Relaxed structures: P21/c HfO2(11-1) on Pn-3m SiC2N4(100)

2 cells of HfO2(11-1) on 2 of SiC2N4(100), with [101] along [010]; the film is strained by +2.4% and −1.2% in the plane and −0.1% along its normal. The learned potential PET-MAD placed the film on the substrate, for up to three pairs of terminations. DFT then relaxed up to 6 Å on each side of the interface, with the rest of the substrate held and the rest of the film rigid, and the same atoms of each slab alone.

The interface (24 C, 48 Hf, 48 N, 96 O and 12 Si atoms), relaxed in r2SCAN+rVV10:
228
Lattice="6.6394 0 0 0 13.2788 0 0 0 51.2" pbc="T T F"
N 6.245 0.364 6.851
N 6.245 7.003 6.851
C 5.954 1.145 7.672
C 5.954 7.785 7.672
N 5.714 2.079 8.552
N 5.714 8.718 8.552
Si 4.479 2.368 9.518
Si 4.479 9.007 9.518
N 3.153 1.408 9.758
N 3.153 8.047 9.758
C 2.099 1.256 10.345
C 2.099 7.896 10.345
N 4.383 3.797 10.384
N 4.383 10.436 10.384
C 5.116 4.765 10.529
C 5.116 11.404 10.529
N 5.746 5.757 10.709
N 5.746 12.397 10.709
N 1.054 1.085 10.896
N 1.054 7.724 10.896
Si 0.052 0.044 11.78
Si 0.052 6.684 11.78
N 5.674 0.966 12.711
N 0.966 5.674 12.711
N 5.674 7.605 12.711
N 0.966 12.313 12.711
C 4.98 1.66 13.405
C 1.66 4.98 13.405
C 4.98 8.299 13.405
C 1.66 11.619 13.405
N 4.286 2.354 14.098
N 2.354 4.286 14.098
N 4.286 8.993 14.098
N 2.354 10.925 14.098
Si 3.32 3.32 15.064
Si 3.32 9.959 15.064
N 2.354 2.354 16.03
N 4.286 4.286 16.03
N 2.354 8.993 16.03
N 4.286 10.925 16.03
C 1.66 1.66 16.724
C 4.98 4.98 16.724
C 1.66 8.299 16.724
C 4.98 11.619 16.724
N 0.966 0.966 17.418
N 5.674 5.674 17.418
N 0.966 7.605 17.418
N 5.674 12.313 17.418
Si 0 0 18.384
Si 0 6.639 18.384
N 5.674 0.966 19.35
N 0.966 5.674 19.35
N 5.674 7.605 19.35
N 0.966 12.313 19.35
C 4.98 1.66 20.044
C 1.66 4.98 20.044
C 4.98 8.299 20.044
C 1.66 11.619 20.044
N 4.286 2.354 20.738
N 2.354 4.286 20.738
N 4.286 8.993 20.738
N 2.354 10.925 20.738
Si 3.266 3.265 21.691
Si 3.276 9.917 21.71
N 2.194 8.871 22.463
N 2.297 2.255 22.642
N 4.246 4.29 22.59
N 4.213 10.902 22.752
C 1.792 1.267 23.114
C 5.293 4.578 23.096
C 1.412 8.188 23.064
C 4.838 11.587 23.512
N 1.258 0.276 23.56
N 6.351 4.867 23.605
N 0.567 7.529 23.643
N 5.444 12.331 24.286
Si 0.488 6.06 24.495
Si 0.471 12.604 24.718
N 2.11 5.616 24.839
C 2.881 4.655 25.036
C 2.075 10.364 25.047
N 1.009 11.021 25.005
N 2.997 9.627 25.169
N 3.663 3.819 25.374
O 6.529 6.21 26.003
O 3.121 12.747 26.147
O 0.321 0.125 26.162
O 3.683 7.049 26.717
O 5.034 10.508 26.844
Hf 4.902 12.644 26.914
O 4.855 1.554 27.004
O 1.479 3.861 26.996
Hf 1.826 6.154 27.108
O 1.456 8.217 27.093
Hf 3.498 9.08 27.228
Hf 0.042 2.469 27.379
Hf 3.447 3.089 27.441
O 5.413 4.02 27.585
Hf 0.225 9.782 27.59
Hf 5.179 6.094 27.721
O 2.145 10.631 27.736
Hf 1.904 12.677 27.71
O 2.004 1.568 27.981
O 5.44 8.284 28.061
O 3.285 5.112 28.264
O 6.619 11.881 28.269
O 0.488 6.052 28.612
O 3.835 12.674 28.619
O 6.516 2.019 29.283
O 3.217 8.635 29.268
O 3.726 2.808 29.609
O 0.418 9.515 29.657
O 4.949 6.306 29.852
O 1.666 12.978 29.913
Hf 1.826 1.886 30.16
Hf 5.129 8.559 30.158
O 1.559 3.966 30.294
O 4.888 10.627 30.282
Hf 3.47 4.873 30.421
Hf 0.166 11.568 30.422
Hf 0.286 5.567 30.594
Hf 3.61 12.199 30.605
O 2.199 6.463 30.742
O 5.512 13.129 30.777
Hf 5.231 1.897 30.887
Hf 1.947 8.535 30.852
O 5.443 4.111 31.151
O 2.137 10.756 31.161
O 0.013 7.603 31.347
O 3.33 0.983 31.38
O 0.54 1.797 31.747
O 3.86 8.437 31.747
O 3.284 4.475 32.417
O 6.604 11.115 32.417
O 0.502 5.309 32.8
O 3.822 11.948 32.8
O 5.017 2.139 33
O 1.697 8.778 33
Hf 5.219 4.368 33.294
Hf 1.9 11.007 33.294
O 4.962 6.43 33.431
O 1.642 13.069 33.431
Hf 3.551 0.692 33.564
Hf 0.231 7.331 33.564
Hf 0.356 1.386 33.732
Hf 3.676 8.025 33.732
O 2.266 2.287 33.869
O 5.586 8.926 33.869
Hf 2.007 4.346 34.002
Hf 5.327 10.985 34.002
O 2.211 6.576 34.296
O 5.531 13.215 34.296
O 0.085 3.409 34.497
O 3.405 10.049 34.497
O 3.944 4.243 34.881
O 0.624 10.883 34.881
O 3.368 0.282 35.551
O 0.048 6.921 35.551
O 0.586 1.115 35.934
O 3.906 7.755 35.934
O 1.781 4.585 36.135
O 5.101 11.225 36.135
Hf 5.303 0.175 36.428
Hf 1.984 6.814 36.428
O 5.045 2.236 36.565
O 1.726 8.876 36.565
Hf 0.315 3.138 36.699
Hf 3.634 9.777 36.699
Hf 3.759 3.832 36.867
Hf 0.44 10.471 36.867
O 5.67 4.733 37.003
O 2.35 11.372 37.003
Hf 2.091 0.153 37.137
Hf 5.411 6.792 37.137
O 2.295 2.383 37.431
O 5.615 9.022 37.431
O 3.489 5.855 37.632
O 0.169 12.495 37.632
O 4.028 0.05 38.016
O 0.708 6.689 38.016
O 0.132 2.728 38.686
O 3.452 9.367 38.686
O 3.99 3.562 39.069
O 0.67 10.201 39.069
O 1.863 0.412 39.271
O 5.183 7.051 39.271
Hf 2.062 2.629 39.553
Hf 5.382 9.269 39.553
O 1.8 4.676 39.693
O 5.119 11.315 39.693
Hf 3.714 5.606 39.836
Hf 0.394 12.245 39.836
Hf 0.507 6.251 40.027
Hf 3.827 12.89 40.027
O 5.736 0.557 40.136
O 2.417 7.197 40.136
Hf 5.493 2.638 40.274
Hf 2.173 9.277 40.274
O 5.662 4.848 40.578
O 2.343 11.488 40.578
O 3.561 1.691 40.796
O 0.241 8.33 40.796
O 0.799 2.451 41.187
O 4.119 9.09 41.187
O 3.483 5.192 41.818
O 0.164 11.831 41.818
O 0.705 6.066 42.169
O 4.025 12.705 42.169
O 5.243 2.917 42.37
O 1.923 9.556 42.37
Hf 3.833 1.425 42.858
Hf 5.421 5.087 42.859
Hf 0.514 8.064 42.858
Hf 2.102 11.726 42.859
O 1.929 0.533 43.126
Hf 0.563 2.155 43.143
O 5.249 7.173 43.126
Hf 3.883 8.795 43.143
O 2.533 2.937 43.411
Hf 2.324 5.088 43.423
O 5.853 9.576 43.411
Hf 5.644 11.727 43.423
O 5.621 0.746 43.746
O 2.301 7.386 43.746
O 0.386 4.132 43.844
O 3.705 10.772 43.844
O 4.066 5.009 44.312
O 0.746 11.649 44.312

The strained slab of P21/c HfO2(11-1) alone (48 Hf and 96 O atoms), relaxed in r2SCAN+rVV10:
144
Lattice="6.6394 0 0 0 13.2788 0 0 0 32" pbc="T T F"
O 6.55 6.134 6.918
O 3.229 12.773 6.918
O 0.274 0.385 7.376
O 3.594 7.024 7.375
O 1.673 3.78 7.491
O 4.993 10.42 7.491
O 4.763 1.578 7.825
Hf 1.658 6.065 7.806
O 1.444 8.217 7.825
Hf 4.977 12.704 7.805
Hf 0.088 2.36 8.079
O 5.366 3.982 8.117
Hf 3.408 8.999 8.079
O 2.047 10.621 8.116
Hf 3.464 3.09 8.367
Hf 5.201 6.073 8.36
Hf 0.145 9.73 8.368
Hf 1.881 12.713 8.36
O 2.046 1.605 8.854
O 5.366 8.244 8.853
O 3.269 5.098 9.056
O 6.589 11.737 9.057
O 0.492 5.988 9.411
O 3.811 12.627 9.411
O 6.491 2.059 10.036
O 3.171 8.699 10.036
O 3.728 2.827 10.425
O 0.408 9.466 10.425
O 4.95 6.314 10.657
O 1.631 12.953 10.657
Hf 1.8 1.88 10.95
Hf 5.12 8.519 10.95
O 1.549 3.962 11.076
O 4.869 10.601 11.075
Hf 3.464 4.912 11.193
Hf 0.145 11.551 11.193
Hf 0.26 5.55 11.385
Hf 3.58 12.189 11.385
O 2.177 6.48 11.533
O 5.497 13.119 11.533
Hf 5.229 1.888 11.663
Hf 1.91 8.527 11.663
O 5.429 4.105 11.942
O 2.109 10.744 11.942
O 3.313 0.967 12.152
O 6.633 7.607 12.152
O 0.516 1.791 12.531
O 3.836 8.43 12.531
O 3.26 4.469 13.201
O 6.579 11.108 13.201
O 0.478 5.302 13.584
O 3.798 11.942 13.584
O 4.992 2.133 13.785
O 1.673 8.772 13.785
Hf 5.195 4.362 14.078
Hf 1.875 11.001 14.078
O 4.937 6.423 14.215
O 1.618 13.063 14.215
Hf 3.526 0.685 14.349
Hf 0.207 7.324 14.349
Hf 0.332 1.379 14.517
Hf 3.651 8.019 14.517
O 2.242 2.28 14.653
O 5.561 8.92 14.653
Hf 1.983 4.339 14.787
Hf 5.303 10.979 14.787
O 2.187 6.569 15.081
O 5.507 13.209 15.081
O 0.061 3.403 15.282
O 3.381 10.042 15.282
O 3.92 4.237 15.666
O 0.6 10.876 15.666
O 3.344 0.276 16.336
O 0.024 6.915 16.336
O 0.562 1.109 16.719
O 3.882 7.748 16.719
O 1.756 4.579 16.919
O 5.076 11.218 16.919
Hf 5.279 0.168 17.213
Hf 1.959 6.808 17.213
O 5.021 2.23 17.35
O 1.701 8.869 17.35
Hf 0.29 3.131 17.484
Hf 3.61 9.771 17.484
Hf 3.735 3.825 17.652
Hf 0.415 10.465 17.652
O 5.645 4.726 17.788
O 2.326 11.366 17.788
Hf 2.067 0.146 17.922
Hf 5.387 6.786 17.922
O 2.271 2.376 18.215
O 5.59 9.015 18.215
O 3.465 5.849 18.416
O 0.145 12.488 18.416
O 4.004 0.043 18.801
O 0.684 6.683 18.801
O 0.108 2.722 19.471
O 3.427 9.361 19.471
O 3.966 3.555 19.854
O 0.646 10.194 19.854
O 1.839 0.405 20.055
O 5.159 7.045 20.055
Hf 2.038 2.623 20.338
Hf 5.358 9.262 20.338
O 1.775 4.669 20.478
O 5.095 11.308 20.478
Hf 3.689 5.599 20.621
Hf 0.37 12.239 20.621
Hf 0.483 6.245 20.812
Hf 3.803 12.884 20.812
O 5.712 0.551 20.921
O 2.392 7.19 20.921
Hf 5.469 2.631 21.058
Hf 2.149 9.271 21.058
O 5.638 4.842 21.363
O 2.319 11.481 21.363
O 3.536 1.684 21.58
O 0.217 8.324 21.58
O 0.775 2.444 21.972
O 4.095 9.084 21.972
O 3.459 5.185 22.602
O 0.139 11.825 22.602
O 0.681 6.059 22.954
O 4.001 12.699 22.954
O 5.219 2.91 23.154
O 1.899 9.55 23.154
Hf 3.809 1.418 23.642
Hf 5.397 5.08 23.644
Hf 0.489 8.058 23.642
Hf 2.077 11.72 23.644
O 1.905 0.527 23.911
Hf 0.539 2.149 23.928
O 5.224 7.166 23.911
Hf 3.859 8.788 23.928
O 2.509 2.93 24.195
Hf 2.3 5.081 24.207
O 5.829 9.57 24.195
Hf 5.62 11.72 24.207
O 5.596 0.74 24.531
O 2.277 7.379 24.531
O 0.361 4.126 24.629
O 3.681 10.765 24.629
O 4.041 5.003 25.096
O 0.722 11.642 25.096
